Relaxed structures: P6/mmm YCu5(0001) on P63/mmc Cr2AlC(0001)

4 cells of YCu5(0001) on 13 of Cr2AlC(0001), with [2-1-10] along [7-5-20]; the film is strained by +1.9% and +1.9% in the plane and −1.3% along its normal. The learned potential PET-MAD placed the film on the substrate, for up to three pairs of terminations. DFT then relaxed up to 6 Å on each side of the interface, with the rest of the substrate held and the rest of the film rigid, and the same atoms of each slab alone.

The interface (26 Al, 26 C, 52 Cr, 60 Cu and 12 Y atoms), relaxed in r2SCAN+rVV10:
176
Lattice="-2.8242 9.7834 0 -7.0606 -7.3376 0 0 0 35.84" pbc="T T F"
Al -7.065 -5.701 6.59
Al -5.653 -3.255 6.59
Al -7.065 -0.809 6.59
Al -4.241 -0.809 6.59
Al -1.417 -0.809 6.59
Al -8.477 1.637 6.59
Al -5.653 1.637 6.59
Al -2.829 1.637 6.59
Al -7.065 4.082 6.59
Al -4.241 4.082 6.59
Al -1.417 4.082 6.59
Al -5.653 6.528 6.59
Al -2.829 6.528 6.59
Cr -7.061 -4.073 8.765
Cr -4.237 -4.074 8.765
Cr -8.473 -1.628 8.765
Cr -5.649 -1.628 8.765
Cr -2.824 -1.628 8.765
Cr -7.061 0.818 8.765
Cr -4.237 0.818 8.765
Cr -1.412 0.818 8.765
Cr -8.473 3.264 8.765
Cr -5.649 3.264 8.765
Cr -2.824 3.264 8.765
Cr -4.237 5.71 8.765
Cr -2.824 8.156 8.765
C -7.061 -7.334 9.823
C -5.649 -4.888 9.823
C -7.061 -2.442 9.823
C -4.236 -2.442 9.823
C -8.473 0.004 9.823
C -5.649 0.004 9.823
C -2.824 0.004 9.823
C -7.061 2.45 9.823
C -4.236 2.45 9.823
C -1.412 2.45 9.823
C -5.649 4.895 9.823
C -2.824 4.895 9.823
C -4.236 7.341 9.823
Cr -7.06 -5.704 10.904
Cr -5.647 -3.258 10.904
Cr -7.06 -0.813 10.904
Cr -4.235 -0.813 10.904
Cr -1.411 -0.813 10.904
Cr -8.472 1.633 10.904
Cr -5.647 1.633 10.904
Cr -2.823 1.633 10.904
Cr -7.06 4.079 10.904
Cr -4.235 4.079 10.904
Cr -1.411 4.079 10.904
Cr -5.647 6.525 10.904
Cr -2.823 6.525 10.904
Al -7.063 -4.074 12.982
Al -4.244 -4.068 12.982
Al -8.47 -1.622 12.986
Al -5.653 -1.631 12.992
Al -2.819 -1.632 12.987
Al -7.05 0.816 12.984
Al -4.228 0.812 12.977
Al -1.401 0.811 12.982
Al -8.46 3.269 12.978
Al -5.641 3.276 12.989
Al -2.83 3.263 12.99
Al -4.232 5.702 12.992
Al -2.82 8.152 12.981
Cr -7.031 -5.712 15.067
Cr -5.674 -3.265 15.091
Cr -7.069 -0.805 15.084
Cr -4.234 -0.814 15.071
Cr -1.397 -0.827 15.075
Cr -8.464 1.636 15.057
Cr -5.608 1.64 15.06
Cr -2.811 1.611 15.066
Cr -7.047 4.116 15.081
Cr -4.226 4.08 15.1
Cr -1.417 4.098 15.067
Cr -5.652 6.503 15.069
Cr -2.817 6.526 15.075
C -4.277 -2.442 16.123
C -9.861 2.443 16.141
C -1.397 2.421 16.084
C -7.042 2.488 16.079
C -4.221 7.346 16.137
C -5.654 -4.882 16.199
C -7.081 -2.428 16.178
C -8.452 0.029 16.168
C -5.633 0.012 16.159
C -2.79 -0.025 16.166
C -4.194 2.445 16.175
C -5.643 4.88 16.199
C -2.836 4.901 16.176
Cr -7.138 -4.085 17.183
Cr -4.228 -4.034 17.199
Cr -2.845 -1.701 17.155
Cr -8.509 -1.599 17.202
Cr -5.68 -1.608 17.182
Cr -4.192 0.802 17.166
Cr -1.363 0.805 17.184
Cr -7.015 0.919 17.152
Cr -8.436 3.244 17.184
Cr -5.628 3.216 17.2
Cr -2.737 3.247 17.185
Cr -4.249 5.748 17.203
Cr -2.802 8.163 17.2
Cu -8.114 -2.793 19.31
Cu -1.669 2.057 19.302
Cu -9.439 2.255 19.305
Cu -6.852 2.887 19.31
Cu -5.801 6.173 19.315
Cu -3.154 6.77 19.314
Cu -4.936 -1.901 19.39
Cu -4.83 1.222 19.386
Y -5.88 -4.671 19.737
Y -2.344 -0.79 19.717
Y -7.412 0.04 19.718
Y -3.934 3.965 19.709
Cu -6.606 -2.244 21.366
Cu -4.881 -0.35 21.38
Cu -0.663 0.892 21.378
Cu -3.169 1.532 21.358
Cu -8.102 2.693 21.423
Cu -1.358 3.306 21.441
Cu -6.312 4.537 21.362
Cu -2.06 5.712 21.375
Cu -4.509 6.371 21.42
Cu -2.764 8.195 21.37
Cu -4.104 -2.798 21.467
Cu -5.673 2.094 21.463
Cu -8.047 -2.573 23.374
Cu -5.251 -1.771 23.37
Y -2.414 -0.997 23.436
Y -7.358 0.284 23.439
Cu -4.523 1.065 23.371
Cu -1.729 1.858 23.373
Cu -9.505 2.293 23.372
Cu -6.67 3.15 23.392
Y -3.816 3.918 23.443
Cu -5.931 5.919 23.394
Cu -3.091 6.771 23.367
Y -5.961 -4.631 23.451
Cu -4.179 -2.801 25.363
Cu -6.652 -2.19 25.363
Cu -4.888 -0.356 25.363
Cu -0.649 0.867 25.363
Cu -3.122 1.479 25.363
Cu -5.592 2.09 25.363
Cu -8.064 2.702 25.363
Cu -1.358 3.312 25.363
Cu -6.3 4.535 25.363
Cu -2.061 5.759 25.363
Cu -4.534 6.37 25.363
Cu -2.77 8.204 25.363
Cu -8.065 -2.597 27.32
Cu -5.24 -1.783 27.32
Cu -4.535 1.072 27.32
Cu -1.71 1.886 27.32
Cu -9.477 2.294 27.32
Cu -6.653 3.109 27.32
Cu -5.947 5.963 27.32
Cu -3.122 6.778 27.32
Y -5.948 -4.638 27.387
Y -2.418 -0.969 27.387
Y -7.36 0.254 27.387
Y -3.83 3.923 27.387
Cu -4.183 -2.802 29.23
Cu -6.653 -2.193 29.229
Cu -4.891 -0.355 29.229
Cu -0.653 0.867 29.23
Cu -3.123 1.476 29.229
Cu -5.595 2.09 29.23
Cu -8.065 2.699 29.229
Cu -1.361 3.314 29.229
Cu -6.303 4.537 29.229
Cu -2.065 5.758 29.23
Cu -4.535 6.367 29.229
Cu -2.773 8.206 29.229

The strained slab of P6/mmm YCu5(0001) alone (60 Cu and 12 Y atoms), relaxed in r2SCAN+rVV10:
72
Lattice="-2.8242 9.7834 0 -7.0606 -7.3376 0 0 0 23.04" pbc="T T F"
Cu -8.037 -2.562 6.62
Cu -5.223 -1.787 6.62
Cu -4.508 1.103 6.62
Cu -1.689 1.877 6.62
Cu -9.448 2.333 6.62
Cu -6.636 3.1 6.62
Cu -5.914 5.998 6.62
Cu -3.107 6.766 6.62
Y -5.922 -4.62 6.765
Y -2.392 -0.954 6.765
Y -7.338 0.269 6.765
Y -3.805 3.935 6.765
Cu -4.158 -2.788 8.595
Cu -6.629 -2.177 8.595
Cu -4.864 -0.343 8.588
Cu -0.628 0.88 8.597
Cu -3.099 1.492 8.594
Cu -5.57 2.103 8.596
Cu -8.041 2.715 8.596
Cu -1.334 3.326 8.587
Cu -6.276 4.549 8.587
Cu -2.04 5.772 8.596
Cu -4.511 6.384 8.597
Cu -2.746 8.218 8.586
Y -5.924 -4.623 10.558
Cu -8.041 -2.584 10.578
Cu -5.218 -1.771 10.578
Y -2.393 -0.954 10.558
Y -7.335 0.269 10.558
Cu -4.51 1.086 10.578
Cu -1.688 1.899 10.578
Cu -9.453 2.307 10.578
Cu -6.629 3.122 10.578
Y -3.805 3.939 10.558
Cu -5.924 5.976 10.578
Cu -3.099 6.792 10.577
Cu -4.157 -2.788 12.549
Cu -6.629 -2.177 12.55
Cu -4.865 -0.343 12.55
Cu -0.626 0.881 12.549
Cu -3.099 1.492 12.55
Cu -5.569 2.104 12.549
Cu -8.041 2.715 12.55
Cu -1.335 3.326 12.55
Cu -6.277 4.549 12.55
Cu -2.038 5.773 12.549
Cu -4.511 6.384 12.55
Cu -2.747 8.218 12.55
Cu -8.042 -2.584 14.506
Cu -5.218 -1.769 14.507
Cu -4.512 1.085 14.506
Cu -1.687 1.9 14.507
Cu -9.454 2.308 14.506
Cu -6.63 3.123 14.507
Cu -5.924 5.977 14.506
Cu -3.099 6.792 14.507
Y -5.925 -4.624 14.573
Y -2.395 -0.955 14.573
Y -7.337 0.268 14.573
Y -3.807 3.937 14.573
Cu -4.16 -2.788 16.416
Cu -6.63 -2.179 16.416
Cu -4.868 -0.341 16.416
Cu -0.63 0.88 16.416
Cu -3.1 1.489 16.416
Cu -5.572 2.103 16.416
Cu -8.042 2.712 16.416
Cu -1.338 3.328 16.416
Cu -6.28 4.551 16.416
Cu -2.042 5.772 16.416
Cu -4.512 6.381 16.416
Cu -2.75 8.22 16.416

The interface (26 Al, 26 C, 52 Cr, 60 Cu and 12 Y atoms), relaxed in r2SCAN+rVV10:
176
Lattice="-2.8242 9.7834 0 -7.0606 -7.3376 0 0 0 35.84" pbc="T T F"
Al -7.065 -5.701 6.661
Al -5.653 -3.255 6.661
Al -7.065 -0.809 6.661
Al -4.241 -0.809 6.661
Al -1.417 -0.809 6.661
Al -8.477 1.637 6.661
Al -5.653 1.637 6.661
Al -2.829 1.637 6.661
Al -7.065 4.082 6.661
Al -4.241 4.082 6.661
Al -1.417 4.082 6.661
Al -5.653 6.528 6.661
Al -2.829 6.528 6.661
Cr -7.061 -4.073 8.837
Cr -4.237 -4.074 8.837
Cr -8.473 -1.628 8.837
Cr -5.649 -1.628 8.837
Cr -2.824 -1.628 8.837
Cr -7.061 0.818 8.837
Cr -4.237 0.818 8.837
Cr -1.412 0.818 8.837
Cr -8.473 3.264 8.837
Cr -5.649 3.264 8.837
Cr -2.824 3.264 8.837
Cr -4.237 5.71 8.837
Cr -2.824 8.156 8.837
C -7.061 -7.334 9.895
C -5.649 -4.888 9.895
C -7.061 -2.442 9.895
C -4.236 -2.442 9.895
C -8.473 0.004 9.895
C -5.649 0.004 9.895
C -2.824 0.004 9.895
C -7.061 2.45 9.895
C -4.236 2.45 9.895
C -1.412 2.45 9.895
C -5.649 4.895 9.895
C -2.824 4.895 9.895
C -4.236 7.341 9.895
Cr -7.06 -5.704 10.976
Cr -5.647 -3.258 10.976
Cr -7.06 -0.813 10.976
Cr -4.235 -0.813 10.976
Cr -1.411 -0.813 10.976
Cr -8.472 1.633 10.976
Cr -5.647 1.633 10.976
Cr -2.823 1.633 10.976
Cr -7.06 4.079 10.976
Cr -4.235 4.079 10.976
Cr -1.411 4.079 10.976
Cr -5.647 6.525 10.976
Cr -2.823 6.525 10.976
Al -7.061 0.806 13.046
Al -4.23 0.82 13.045
Al -5.658 3.265 13.046
Al -7.06 -4.076 13.061
Al -4.247 -4.063 13.059
Al -8.48 -1.644 13.06
Al -5.655 -1.635 13.055
Al -2.822 -1.623 13.052
Al -1.397 0.818 13.059
Al -8.474 3.268 13.055
Al -2.818 3.259 13.055
Al -4.245 5.71 13.052
Al -2.822 8.144 13.053
Cr -7.089 -0.835 15.138
Cr -4.244 -0.81 15.128
Cr -1.397 -0.832 15.138
Cr -8.464 1.628 15.127
Cr -5.652 1.627 15.117
Cr -2.799 1.614 15.132
Cr -7.062 4.107 15.135
Cr -4.24 4.064 15.127
Cr -5.649 6.542 15.14
Cr -2.843 6.51 15.143
Cr -7.044 -5.688 15.175
Cr -5.674 -3.256 15.176
Cr -1.408 4.048 15.173
C -4.26 -2.405 16.206
C -8.479 -0.013 16.205
C -5.667 0.03 16.184
C -2.813 0.002 16.197
C -9.839 2.447 16.202
C -7.027 2.445 16.183
C -4.256 2.415 16.183
C -2.847 4.85 16.206
C -5.658 4.904 16.198
C -5.646 -4.866 16.271
C -7.084 -2.455 16.271
C -1.394 2.429 16.268
C -4.236 7.336 16.251
Cr -4.205 -4.008 17.24
Cr -8.545 -1.64 17.24
Cr -5.684 -1.558 17.239
Cr -2.845 -1.605 17.245
Cr -7.084 0.814 17.235
Cr -4.223 0.795 17.236
Cr -1.373 0.753 17.239
Cr -2.868 3.189 17.236
Cr -8.391 3.258 17.235
Cr -5.635 3.286 17.234
Cr -4.248 5.671 17.244
Cr -2.795 8.166 17.244
Cr -7.062 -4.076 17.351
Cu -6.633 -6.546 19.336
Cu -5.134 -2.464 19.342
Cu -7.493 -1.609 19.342
Cu -1.286 -0.953 19.278
Cu -5.782 0.144 19.272
Cu -1.927 1.657 19.34
Cu -4.302 2.264 19.268
Cu -6.878 2.49 19.27
Cu -2.358 4.122 19.338
Cu -7.542 4.849 19.34
Cu -3.004 6.482 19.276
Cu -5.592 6.698 19.274
Y -7.063 -4.073 21.007
Y -3.533 -0.41 20.975
Y -8.476 0.82 20.961
Y -4.944 4.483 20.964
Cu -4.188 -3.354 21.315
Cu -6.248 -1.225 21.309
Cu -0.816 0.42 21.31
Cu -5.648 1.634 21.251
Cu -2.882 2.538 21.312
Cu -7.828 3.572 21.31
Cu -2.063 5.398 21.313
Cu -4.24 7.331 21.252
Cu -6.395 -6.531 23.246
Cu -4.598 -4.725 23.243
Cu -2.809 -2.883 23.238
Cu -5.268 -2.262 23.248
Cu -7.733 -1.619 23.246
Cu -1.099 -1.019 23.233
Cu -5.97 0.208 23.237
Cu -1.802 1.447 23.247
Cu -4.259 2.072 23.24
Cu -6.728 2.619 23.239
Cu -2.469 3.912 23.242
Cu -3.164 6.353 23.24
Y -7.064 -4.076 25.15
Y -3.533 -0.407 25.15
Y -8.476 0.816 25.15
Y -4.945 4.485 25.15
Cu -4.24 -3.26 25.212
Cu -6.358 -1.22 25.211
Cu -0.71 0.409 25.212
Cu -5.652 1.632 25.212
Cu -2.827 2.448 25.211
Cu -7.77 3.671 25.211
Cu -2.122 5.301 25.212
Cu -4.24 7.34 25.211
Cu -6.358 -6.521 27.186
Cu -4.592 -4.687 27.186
Cu -2.827 -2.852 27.186
Cu -5.298 -2.24 27.185
Cu -7.77 -1.629 27.186
Cu -1.062 -1.018 27.186
Cu -6.004 0.205 27.186
Cu -1.767 1.429 27.185
Cu -4.239 2.04 27.186
Cu -6.71 2.652 27.185
Cu -2.474 3.874 27.186
Cu -3.179 6.32 27.185
Y -7.066 -4.077 28.911
Y -3.536 -0.408 28.911
Y -8.478 0.815 28.911
Y -4.948 4.484 28.911
Cu -4.242 -3.26 29.169
Cu -6.358 -1.222 29.171
Cu -0.712 0.409 29.169
Cu -5.654 1.632 29.169
Cu -2.828 2.446 29.171
Cu -7.77 3.669 29.171
Cu -2.124 5.301 29.169
Cu -4.24 7.338 29.171

The strained slab of P6/mmm YCu5(0001) alone (60 Cu and 12 Y atoms), relaxed in r2SCAN+rVV10:
72
Lattice="-2.8242 9.7834 0 -7.0606 -7.3376 0 0 0 23.04" pbc="T T F"
Cu -6.358 -6.522 6.594
Cu -4.593 -4.688 6.593
Cu -2.829 -2.853 6.594
Cu -5.3 -2.242 6.593
Cu -7.771 -1.63 6.594
Cu -1.062 -1.02 6.593
Cu -6.006 0.203 6.592
Cu -1.769 1.426 6.593
Cu -4.24 2.038 6.594
Cu -6.712 2.65 6.594
Cu -2.475 3.872 6.593
Cu -3.181 6.318 6.594
Y -7.064 -4.076 8.367
Y -3.533 -0.408 8.367
Y -8.476 0.815 8.367
Y -4.946 4.484 8.367
Cu -4.239 -3.257 8.516
Cu -6.359 -1.227 8.516
Cu -0.709 0.411 8.516
Cu -5.651 1.634 8.515
Cu -2.829 2.441 8.516
Cu -7.771 3.665 8.516
Cu -2.121 5.303 8.516
Cu -4.241 7.333 8.516
Cu -6.358 -6.523 10.478
Cu -4.592 -4.688 10.471
Cu -2.827 -2.854 10.478
Cu -5.299 -2.242 10.478
Cu -7.77 -1.631 10.478
Cu -1.062 -1.019 10.471
Cu -6.005 0.204 10.472
Cu -1.769 1.426 10.478
Cu -4.24 2.038 10.478
Cu -6.711 2.65 10.478
Cu -2.474 3.872 10.471
Cu -3.181 6.318 10.478
Y -7.063 -4.078 12.394
Y -3.533 -0.409 12.394
Y -8.475 0.814 12.394
Y -4.945 4.483 12.394
Cu -4.239 -3.262 12.456
Cu -6.357 -1.222 12.455
Cu -0.709 0.407 12.456
Cu -5.652 1.63 12.456
Cu -2.827 2.446 12.455
Cu -7.769 3.669 12.455
Cu -2.121 5.299 12.456
Cu -4.239 7.338 12.455
Cu -6.357 -6.523 14.43
Cu -4.592 -4.689 14.43
Cu -2.827 -2.854 14.43
Cu -5.297 -2.242 14.429
Cu -7.769 -1.631 14.43
Cu -1.062 -1.02 14.43
Cu -6.004 0.203 14.43
Cu -1.767 1.427 14.429
Cu -4.239 2.037 14.43
Cu -6.709 2.649 14.429
Cu -2.474 3.871 14.43
Cu -3.179 6.318 14.429
Y -7.066 -4.079 16.156
Y -3.535 -0.41 16.156
Y -8.478 0.813 16.156
Y -4.947 4.482 16.156
Cu -4.242 -3.262 16.414
Cu -6.357 -1.224 16.415
Cu -0.712 0.407 16.414
Cu -5.654 1.63 16.414
Cu -2.827 2.444 16.415
Cu -7.77 3.667 16.415
Cu -2.124 5.299 16.414
Cu -4.239 7.336 16.415

The interface (26 Al, 26 C, 52 Cr, 60 Cu and 12 Y atoms), relaxed in r2SCAN+rVV10:
176
Lattice="-2.8242 9.7834 0 -7.0606 -7.3376 0 0 0 35.84" pbc="T T F"
Cr -7.058 -5.707 6.737
Cr -5.646 -3.261 6.737
Cr -7.058 -0.815 6.737
Cr -4.234 -0.815 6.737
Cr -1.41 -0.815 6.737
Cr -8.47 1.631 6.737
Cr -5.646 1.631 6.737
Cr -2.822 1.631 6.737
Cr -7.058 4.077 6.737
Cr -4.234 4.077 6.737
Cr -1.41 4.077 6.737
Cr -5.646 6.523 6.737
Cr -2.822 6.523 6.737
C -7.059 -7.336 7.747
C -5.647 -4.89 7.747
C -7.059 -2.445 7.747
C -4.235 -2.445 7.747
C -8.471 0.001 7.747
C -5.647 0.001 7.747
C -2.823 0.001 7.747
C -7.059 2.447 7.747
C -4.235 2.447 7.747
C -1.411 2.447 7.747
C -5.647 4.893 7.747
C -2.823 4.893 7.747
C -4.235 7.339 7.747
Cr -7.057 -4.075 8.842
Cr -4.232 -4.075 8.842
Cr -8.469 -1.629 8.842
Cr -5.645 -1.629 8.842
Cr -2.82 -1.629 8.842
Cr -7.057 0.816 8.842
Cr -4.232 0.816 8.842
Cr -1.408 0.816 8.842
Cr -8.469 3.262 8.842
Cr -5.645 3.262 8.842
Cr -2.82 3.262 8.842
Cr -4.232 5.708 8.842
Cr -2.82 8.154 8.842
Al -7.061 -5.707 10.941
Al -5.649 -3.261 10.941
Al -7.061 -0.815 10.941
Al -4.236 -0.815 10.941
Al -1.412 -0.815 10.941
Al -8.473 1.631 10.941
Al -5.649 1.631 10.941
Al -2.824 1.631 10.941
Al -7.061 4.076 10.941
Al -4.236 4.076 10.941
Al -1.412 4.076 10.941
Al -5.649 6.522 10.941
Al -2.824 6.522 10.941
Cr -7.049 -4.075 13.022
Cr -4.231 -4.068 13.029
Cr -8.466 -1.638 13.029
Cr -5.648 -1.631 13.033
Cr -2.83 -1.623 13.021
Cr -7.063 0.805 13.02
Cr -4.244 0.814 13.028
Cr -1.419 0.815 13.01
Cr -8.468 3.27 13.011
Cr -5.652 3.264 13.017
Cr -2.825 3.257 13.017
Cr -4.23 5.709 13.018
Cr -2.82 8.145 13.011
C -5.638 -4.885 14.097
C -7.054 -2.457 14.103
C -4.229 -2.438 14.102
C -8.469 -0.014 14.095
C -5.659 -0.001 14.101
C -2.835 0.003 14.095
C 0.001 0 14.058
C -7.07 2.446 14.075
C -4.241 2.446 14.088
C -1.406 2.436 14.075
C -5.644 4.895 14.089
C -2.821 4.886 14.088
C -4.23 7.346 14.077
Cr -7.052 -5.724 15.134
Cr -1.404 -0.802 15.131
Cr -8.489 1.626 15.129
Cr -5.671 1.639 15.143
Cr -1.409 4.05 15.143
Cr -4.236 4.074 15.143
Cr -5.627 6.535 15.145
Cr -5.631 -3.257 15.173
Cr -7.061 -0.834 15.175
Cr -4.25 -0.807 15.174
Cr -2.819 1.635 15.155
Cr -7.056 4.067 15.155
Cr -2.83 6.519 15.156
Al -6.937 -4.16 17.163
Al -4.088 -4.048 17.173
Al -8.519 -1.777 17.177
Al -2.806 -1.48 17.167
Al -7.199 0.757 17.165
Al -4.339 0.921 17.171
Al -1.425 0.867 17.221
Al -8.422 3.235 17.214
Al -2.838 3.22 17.232
Al -5.673 3.295 17.234
Al -4.189 5.712 17.238
Al -2.867 8.122 17.215
Al -5.651 -1.63 17.549
Cu -6.89 -5.85 19.168
Cu -1.375 -0.609 19.164
Cu -8.672 1.554 19.164
Cu -4.413 2.599 19.23
Cu -2.866 4.646 19.226
Cu -5.417 4.963 19.223
Cu -5.185 -4.008 19.275
Cu -7.543 -3.286 19.28
Cu -3.258 -2.458 19.287
Cu -7.921 -0.844 19.278
Cu -3.825 -0.062 19.266
Cu -6.125 0.842 19.277
Y -2.131 1.998 20.915
Y -7.076 3.289 20.913
Y -3.484 6.924 20.913
Y -5.646 -1.642 21.134
Cu -2.762 -0.901 21.248
Cu -7.71 0.504 21.249
Cu -4.232 4.083 21.24
Cu -2.821 9.767 21.194
Cu -6.457 -4.486 21.253
Cu -4.871 1.213 21.268
Cu -1.457 4.928 21.269
Cu -6.376 6.037 21.269
Cu -6.736 -5.919 23.183
Cu -4.974 -4.088 23.198
Cu -7.438 -3.459 23.209
Cu -3.184 -2.27 23.202
Cu -8.117 -0.99 23.191
Cu -1.39 -0.438 23.19
Cu -3.849 0.181 23.199
Cu -6.325 0.813 23.209
Cu -8.809 1.45 23.189
Cu -4.565 2.644 23.198
Cu -2.839 4.51 23.208
Cu -5.315 5.063 23.208
Y -5.646 -1.636 25.109
Y -2.116 2.033 25.109
Y -7.058 3.256 25.109
Y -3.528 6.924 25.109
Cu -6.353 -4.489 25.171
Cu -8.471 -2.45 25.17
Cu -2.823 -0.82 25.171
Cu -7.765 0.403 25.171
Cu -4.941 1.219 25.17
Cu -9.883 2.442 25.17
Cu -4.235 4.072 25.171
Cu -6.353 6.111 25.17
Cu -6.705 -5.916 27.145
Cu -4.94 -4.081 27.145
Cu -7.411 -3.469 27.144
Cu -3.175 -2.247 27.145
Cu -8.117 -1.024 27.145
Cu -1.41 -0.412 27.145
Cu -3.88 0.2 27.144
Cu -6.353 0.811 27.145
Cu -8.823 1.423 27.144
Cu -4.587 2.645 27.145
Cu -2.822 4.479 27.145
Cu -5.292 5.091 27.144
Y -5.649 -1.637 28.87
Y -2.118 2.032 28.87
Y -7.061 3.255 28.87
Y -3.531 6.924 28.87
Cu -6.355 -4.489 29.128
Cu -2.825 -0.82 29.128
Cu -7.767 0.403 29.128
Cu -4.941 1.217 29.13
Cu -4.237 4.072 29.128
Cu -1.41 4.886 29.13
Cu -6.353 6.109 29.13
Cu -2.823 9.778 29.13
